Relaxed surfaces of GaTe (R-3m)

Miller indices refer to the conventional cell with roughly a = 4.1 Å, c = 25.3 Å. A slab's termination, or an adsorbate's site, needn't be the most stable one. Unless it was free, the lattice is the bulk crystal's, which may come from another functional.

A (0001) slab (4 Ga and 4 Te atoms), relaxed in r2SCAN+rVV10:
8
Lattice="4.0834 0 0 -2.0417 3.5363 0 0 0 27.5943" pbc="T T F"
Te 0 0 7.132
Ga 0 2.358 8.377
Ga 0 2.358 10.794
Te 2.042 1.179 12.043
Te 0 2.358 15.551
Ga 2.042 1.179 16.801
Ga 2.042 1.179 19.217
Te 0 0 20.463
